Relaxed crystal structures

NbGe (Fm-3m), relaxed in r2SCAN:
{"group": "Fm-3m", "cell": {"a": 5.243}, "sites": [["Nb", "4a", 0, 0, 0], ["Ge", "4b", 0.5, 0.5, 0.5]]}

NbAs (Fm-3m), relaxed in r2SCAN:
{"group": "Fm-3m", "cell": {"a": 5.258}, "sites": [["Nb", "4a", 0, 0, 0], ["As", "4b", 0.5, 0.5, 0.5]]}
